Relaxed crystal structures

Ag14ZnSn (Amm2), relaxed in r2SCAN:
{"group": "Amm2", "cell": {"a": 9.516, "b": 5.84, "c": 10.084}, "sites": [["Ag", "2a", 0, 0, 0], ["Ag", "2a", 0, 0, 0.5004], ["Ag", "4c", 0.2448, 0, 0.167], ["Ag", "4c", 0.2513, 0, 0.6691], ["Ag", "4d", 0, 0.2486, 0.7504], ["Ag", "4e", 0.5, 0.2486, 0.0849], ["Ag", "8f", 0.2487, 0.246, 0.9182], ["Zn", "2b", 0.5, 0, 0.8341], ["Sn", "2b", 0.5, 0, 0.3349]]}

Ag14AlSn (Amm2), relaxed in r2SCAN:
{"group": "Amm2", "cell": {"a": 9.491, "b": 5.889, "c": 10.069}, "sites": [["Ag", "2a", 0, 0, -0.0002], ["Ag", "2a", 0, 0, 0.5], ["Ag", "4c", 0.2442, 0, 0.1681], ["Ag", "4c", 0.2521, 0, 0.6703], ["Ag", "4d", 0, 0.2479, 0.7496], ["Ag", "4e", 0.5, 0.2485, 0.0866], ["Ag", "8f", 0.2488, 0.2454, 0.9191], ["Al", "2b", 0.5, 0, 0.8361], ["Sn", "2b", 0.5, 0, 0.337]]}

Pt7Ag8Sn (R-3m), relaxed in r2SCAN:
{"group": "R-3m", "cell": {"a": 5.621, "c": 28.729}, "sites": [["Sn", "3a", 0, 0, 0], ["Pt", "9e", 0.5, 0, 0], ["Pt", "3b", 0, 0, 0.5], ["Pt", "9d", 0.5, 0, 0.5], ["Ag", "6c", 0, 0, 0.25], ["Ag", "18h", 0.499, 0.501, 0.2485]]}

Pt5Ag10Sn (R-3m), relaxed in r2SCAN:
{"group": "R-3m", "cell": {"a": 5.68, "c": 28.68}, "sites": [["Sn", "3a", 0, 0, 0], ["Pt", "9e", 0.5, 0, 0], ["Ag", "3b", 0, 0, 0.5], ["Ag", "9d", 0.5, 0, 0.5], ["Pt", "6c", 0, 0, 0.252], ["Ag", "18h", 0.4988, 0.5012, 0.2489]]}

CuAg14Sn (Pmmm), relaxed in r2SCAN:
{"group": "Pmmm", "cell": {"a": 5.878, "b": 4.077, "c": 23.212}, "sites": [["Sn", "2k", 0.2426, 0.5, 0], ["Cu", "2q", 0, 0, 0.063], ["Ag", "2s", 0.5, 0, 0.0671], ["Ag", "4x", 0.2439, 0.5, 0.1257], ["Ag", "2q", 0, 0, 0.1857], ["Ag", "2s", 0.5, 0, 0.1892], ["Ag", "4x", 0.2488, 0.5, 0.2501], ["Ag", "2q", 0, 0, 0.3122], ["Ag", "2s", 0.5, 0, 0.313], ["Ag", "4x", 0.2498, 0.5, 0.3751], ["Ag", "2q", 0, 0, 0.4375], ["Ag", "2s", 0.5, 0, 0.4377], ["Ag", "2l", 0.2498, 0.5, 0.5]]}
